Relaxed point defects in Mg4Se3Te (P-43m)

Each is one defect in a periodic cell, named by the atoms that it adds and removes. Nearby atoms may have rearranged, and its site needn't be the most stable one. Unless it was free, the lattice is the bulk crystal's, which may come from another functional.

Li in place of one Mg atom (LiMg23Se18Te6, charge +3), loosely relaxed in r2SCAN+rVV10:
48
Lattice="-6.0554 -6.0554 6.0554 -6.0554 6.0554 6.0554 -6.0554 0 -12.1109" pbc="T T T"
Mg -7.643 -1.591 -10.283
Mg -7.835 1.484 -7.484
Se -8.993 -2.971 -6.223
Te -6.044 0.028 -6.094
Se -9.278 3.063 -6.038
Li -10.567 -1.911 -4.659
Mg -7.474 -1.708 -4.603
Mg -10.603 1.465 -4.494
Mg -4.528 1.525 -4.429
Te -11.322 -5.283 -4.267
Se -9.127 -0.22 -3.165
Se -6.179 2.982 -3.076
Se -12.157 -3.173 -2.961
Se -3.017 -0.084 -3.05
Se -12.092 2.931 -3.049
Mg -7.708 1.459 -1.677
Mg -7.596 -4.352 -1.581
Mg -4.432 -1.667 -1.587
Mg -13.737 1.525 -1.645
Mg -10.626 4.302 -1.464
Mg -10.367 -1.622 -1.402
Te -12.183 -0.103 -0.095
Te -6.122 -0.118 -0.123
Se -9.104 2.871 -0.037
Se -9.047 -3.119 0.111
Mg -4.652 1.518 1.434
Mg -13.745 -1.622 1.509
Mg -10.528 1.411 1.543
Mg -7.701 4.426 1.459
Mg -7.585 -1.608 1.605
Se -3.097 0.11 2.928
Se -5.976 -3.124 2.98
Se -9.081 -0.096 3.043
Se -12.027 2.943 2.969
Se -6.165 2.975 2.96
Se -15.301 -0.033 3.105
Mg -7.807 -4.333 4.177
Mg -4.376 4.228 4.159
Mg -4.391 -1.616 4.321
Mg -10.612 -1.649 4.4
Mg -7.688 1.529 4.466
Se -9.131 -3.156 5.971
Te -6.063 -0.136 5.979
Te -12.172 -0.048 5.95
Se -8.933 3.095 6.097
Mg -7.786 -1.623 7.475
Mg -10.524 1.548 7.465
Se -9.134 -0.062 8.995

Li in place of one Mg atom (LiMg23Se18Te6, atomic moments summing to 0.6 μB), loosely relaxed in r2SCAN+rVV10:
48
Lattice="-6.0554 -6.0554 6.0554 -6.0554 6.0554 6.0554 -6.0554 0 -12.1109" pbc="T T T"
Mg -7.611 -1.561 -10.451
Se -9.094 0.017 -9.067
Mg -10.531 -1.584 -7.631
Mg -7.615 1.574 -7.626
Se -9.109 -3.059 -6.108
Te -6.031 -0.023 -6.052
Te -12.078 -6.004 -6.017
Se -9.06 3.007 -6.032
Mg -13.692 -1.58 -4.471
Mg -7.663 -1.623 -4.527
Mg -10.521 1.553 -4.472
Li -10.338 -4.337 -4.336
Se -12.156 -3.084 -3.085
Se -9.08 -0.041 -3.038
Se -2.986 -0.003 -2.989
Se -12.073 3.019 -3.02
Se -6.037 3.001 -3.026
Mg -7.664 -4.505 -1.622
Mg -10.567 -1.64 -1.635
Mg -4.488 -1.582 -1.581
Mg -13.681 1.596 -1.582
Mg -7.634 1.551 -1.592
Mg -10.482 4.472 -1.579
Mg -16.488 -1.554 -1.548
Se -9.095 -3.045 -0.024
Te -12.106 -0.027 -0.03
Te -6.05 0.006 0.016
Se -9.054 3.011 0.013
Mg -10.509 -4.496 1.585
Mg -13.67 -1.587 1.597
Mg -7.666 -1.574 1.557
Mg -10.54 1.569 1.559
Mg -4.481 1.602 1.603
Mg -7.611 4.482 1.581
Se -6.068 -3.004 3.007
Se -15.146 -0.041 2.993
Se -9.086 0.014 3.028
Se -12.116 3.021 3.014
Se -6.034 3.081 3.086
Mg -7.635 -4.401 4.49
Mg -10.546 -1.567 4.467
Mg -7.631 1.589 4.487
Se -9.111 -3.006 6.062
Te -12.109 0.023 6.05
Te -6.063 -0.001 6.054
Se -9.043 3.08 6.067
Mg -10.526 1.614 7.623
Se -9.076 0.029 9.063

Li in place of one Mg atom (LiMg23Se18Te6, charge +2, atomic moments summing to 0.6 μB), relaxed in r2SCAN+rVV10:
48
Lattice="-6.0554 -6.0554 6.0554 -6.0554 6.0554 6.0554 -6.0554 0 -12.1109" pbc="T T T"
Mg -7.702 1.528 -7.674
Se -9.034 -2.948 -6.171
Te -6.022 0.014 -6.147
Se -9.161 2.927 -6.063
Te -11.187 -5.784 -4.821
Li -10.614 -1.887 -4.648
Mg -7.503 -1.644 -4.598
Mg -10.578 1.448 -4.501
Mg -13.533 4.487 -4.296
Se -12.178 -3.101 -3.108
Se -9.145 -0.215 -3.112
Se -3.004 -0.068 -3.015
Se -12.117 2.823 -3.005
Se -6.093 2.905 -3.031
Mg -7.727 -4.393 -1.703
Mg -7.704 1.434 -1.635
Mg -13.802 1.51 -1.586
Mg -10.585 -1.69 -1.505
Mg -16.527 -1.591 -1.54
Mg -4.454 -1.636 -1.542
Mg -10.636 4.231 -1.484
Se -9.099 -3.084 0.019
Te -12.197 -0.072 -0.019
Te -6.075 -0.043 -0.027
Se -9.066 2.898 0.009
Mg -13.66 -1.775 1.502
Mg -7.636 4.44 1.527
Mg -10.536 -4.558 1.577
Mg -7.636 -1.598 1.557
Mg -10.54 1.461 1.571
Mg -4.588 1.602 1.564
Se -15.332 -0.261 2.918
Se -3.04 0.044 2.904
Se -6.035 -3.088 2.985
Se -9.084 -0.061 3.044
Se -12.068 2.989 2.989
Se -6.077 3.094 3.105
Mg -7.855 -4.273 4.238
Mg -4.401 -1.591 4.326
Mg -10.616 -1.606 4.427
Mg -7.668 1.572 4.467
Te -12.236 0.011 5.916
Se -9.153 -3.066 6.025
Te -6.093 -0.12 5.986
Se -8.942 3.103 6.107
Mg -10.559 1.581 7.481
Mg -7.771 -1.602 7.614
Se -9.212 -0.009 9.043

Li in place of one Mg atom (LiMg47Se36Te12, charge -1), relaxed in r2SCAN+rVV10:
96
Lattice="6.0554 12.1109 6.0554 6.0554 6.0554 -12.1109 -6.0554 12.1109 -6.0554" pbc="T T T"
Mg 1.596 16.603 -13.715
Se 3.016 15.127 -12.112
Te -0.016 18.149 -12.118
Se 3.019 21.184 -12.127
Mg 1.567 19.734 -10.558
Mg 4.461 22.631 -10.556
Mg 4.495 10.507 -10.518
Mg 1.572 13.682 -10.54
Mg -1.583 16.583 -10.529
Mg 4.473 16.58 -10.546
Se 6.028 9.073 -9.096
Se 3.019 12.109 -9.096
Se 0 15.125 -9.092
Se 6.052 15.134 -9.087
Se 3.019 18.159 -9.093
Se 6.045 21.192 -9.092
Se 3.023 24.211 -9.087
Se 6.044 27.24 -9.08
Mg 4.496 7.651 -7.661
Mg 7.587 10.493 -7.679
Mg 1.583 10.527 -7.639
Mg -1.604 13.707 -7.616
Mg 4.472 13.676 -7.641
Mg 1.563 16.584 -7.64
Mg 7.638 16.583 -7.638
Mg 4.472 19.735 -7.644
Mg 1.57 22.635 -7.641
Mg 7.633 22.637 -7.643
Mg 4.472 25.798 -7.641
Se 3.02 9.069 -6.057
Te -0.006 12.093 -6.072
Te 6.06 12.109 -6.057
Se -3.039 15.128 -6.084
Se 3.019 15.13 -6.063
Se 9.084 15.135 -6.057
Te -0.001 18.165 -6.05
Te 6.053 18.163 -6.058
Se 3.028 21.189 -6.064
Se 9.075 21.198 -6.068
Te 6.049 24.212 -6.066
Te -5.993 12.171 -5.994
Mg 1.572 7.626 -4.484
Mg -1.603 10.549 -4.46
Mg 4.471 10.528 -4.493
Mg 1.554 13.678 -4.488
Mg 7.635 13.69 -4.484
Mg -1.623 16.548 -4.525
Mg 4.47 16.58 -4.487
Mg 10.572 16.624 -4.514
Mg 1.574 19.746 -4.476
Mg 7.649 19.739 -4.483
Mg 4.475 22.639 -4.477
Li -4.438 13.733 -4.437
Se 3.016 6.054 -3.037
Se 0.001 9.072 -3.039
Se 6.048 9.074 -3.036
Se -3.044 12.08 -3.044
Se 3.019 12.104 -3.036
Se -0.016 15.129 -3.038
Se 6.048 15.134 -3.028
Se 3.025 18.156 -3.033
Se 9.077 18.154 -3.025
Se 0.001 21.191 -3.027
Se 6.059 21.181 -3.037
Se 3.032 24.209 -3.034
Mg 1.595 4.451 -1.561
Mg -1.581 7.635 -1.582
Mg 4.471 7.62 -1.583
Mg 1.566 10.525 -1.582
Mg -1.624 13.638 -1.624
Mg 4.469 13.68 -1.584
Mg 1.556 16.575 -1.594
Mg 7.635 16.583 -1.582
Mg -1.587 19.736 -1.589
Mg 4.472 19.742 -1.584
Mg 1.544 22.68 -1.54
Te -0.01 6.051 -0.012
Se 3.025 9.079 -0.003
Te -0.002 12.114 -0.003
Te 6.054 12.108 -0.003
Se 3.02 15.137 -0.011
Se 9.075 15.126 0.002
Te 0.001 18.164 0
Te 6.046 18.156 -0.007
Se 3.033 21.185 -0.011
Mg 1.572 7.615 1.571
Mg 4.475 10.528 1.583
Mg 1.577 13.683 1.577
Mg 7.63 13.684 1.593
Mg 4.47 16.582 1.576
Mg 1.574 19.759 1.573
Se 3.023 6.046 3.023
Se 3.028 12.113 3.027
Se 6.045 15.143 3.019
Se 3.019 18.168 3.018
Mg 4.516 13.655 4.514

Li in place of one Mg atom (LiMg47Se36Te12, charge +1), relaxed in r2SCAN+rVV10:
96
Lattice="6.0554 12.1109 6.0554 6.0554 6.0554 -12.1109 -6.0554 12.1109 -6.0554" pbc="T T T"
Se 3.081 18.066 -15.058
Mg 4.485 13.658 -13.662
Mg 1.587 16.548 -13.667
Mg 2.036 22.924 -13.429
Te -0.031 18.158 -12.154
Te 6.041 12.049 -12.071
Te -0.091 12.167 -12.074
Se 3.032 15.099 -12.09
Se 3.086 21.101 -12.087
Te 6.011 24.206 -12.096
Te 5.823 6.575 -11.543
Mg 4.326 10.448 -10.69
Mg 1.593 13.66 -10.519
Mg 7.594 13.699 -10.539
Mg -1.579 16.576 -10.537
Mg 4.46 16.584 -10.54
Mg 1.522 19.719 -10.534
Mg 7.635 19.728 -10.474
Mg 4.461 22.62 -10.492
Mg 7.549 25.795 -10.479
Se 5.792 8.433 -9.687
Se 3.032 12.023 -9.104
Se 6.037 15.131 -9.077
Se 0.039 15.153 -9.103
Se 3.006 18.17 -9.109
Se 6.003 21.163 -9.073
Se 2.975 24.218 -9.1
Se -3.059 12.196 -9.025
Se 9.106 18.16 -8.999
Se 9.017 24.239 -9.043
Se 5.98 27.259 -9.049
Mg 4.305 7.422 -7.696
Mg 4.446 13.664 -7.682
Mg 7.472 22.715 -7.658
Mg 1.536 10.504 -7.643
Mg -1.53 13.768 -7.609
Mg 1.591 16.597 -7.633
Mg 7.587 16.589 -7.613
Mg 4.407 19.745 -7.621
Mg 10.403 19.873 -7.586
Mg 1.542 22.646 -7.626
Mg 4.377 25.819 -7.614
Se 3.037 9.036 -6.134
Te 6.04 12.03 -6.139
Te -0.033 12.073 -6.06
Se 3.003 15.084 -6.076
Se -2.976 15.209 -6.109
Te 5.952 18.124 -6.064
Se 8.814 21.203 -6.096
Se -3.08 9.105 -5.956
Se 9.07 15.157 -6.038
Te 0.06 18.216 -6.035
Se 2.995 21.224 -6.029
Mg 1.597 7.611 -4.505
Mg 4.461 10.467 -4.504
Mg 1.554 13.645 -4.491
Li -3.928 13.674 -4.463
Mg 7.567 13.673 -4.492
Mg -1.516 16.572 -4.536
Mg 4.386 16.566 -4.468
Mg 7.453 19.723 -4.461
Mg -1.535 10.507 -4.383
Mg 1.57 19.799 -4.416
Mg 4.418 22.68 -4.447
Mg 10.377 16.582 -4.329
Se 3.011 12.048 -3.065
Se -2.921 18.243 -3.092
Se -0.06 3.043 -2.974
Se 3.04 6.057 -3.042
Se 0.043 9.012 -3.001
Se 6.041 9.074 -3.027
Se -0.006 15.106 -3.028
Se 5.944 15.068 -3.047
Se 8.793 18.064 -2.992
Se 2.975 18.166 -2.992
Se 5.942 21.199 -2.987
Se 0.027 21.326 -2.918
Mg 1.6 4.488 -1.586
Mg 4.481 7.612 -1.567
Mg 1.602 10.48 -1.568
Mg -1.517 13.585 -1.581
Mg 4.388 13.636 -1.568
Mg 1.54 16.559 -1.557
Mg 1.744 22.638 -1.571
Mg 7.434 16.487 -1.501
Mg 4.401 19.737 -1.523
Mg -1.541 19.811 -1.547
Se 3.051 9.059 0.036
Te 0.065 12.064 0.045
Te 6.026 12.117 0.013
Se 2.99 15.122 0.03
Se 9.005 15.146 0.04
Te 5.966 18.168 0.062
Mg 4.462 10.556 1.6
Mg 7.554 13.714 1.615
Mg 4.396 16.587 1.63
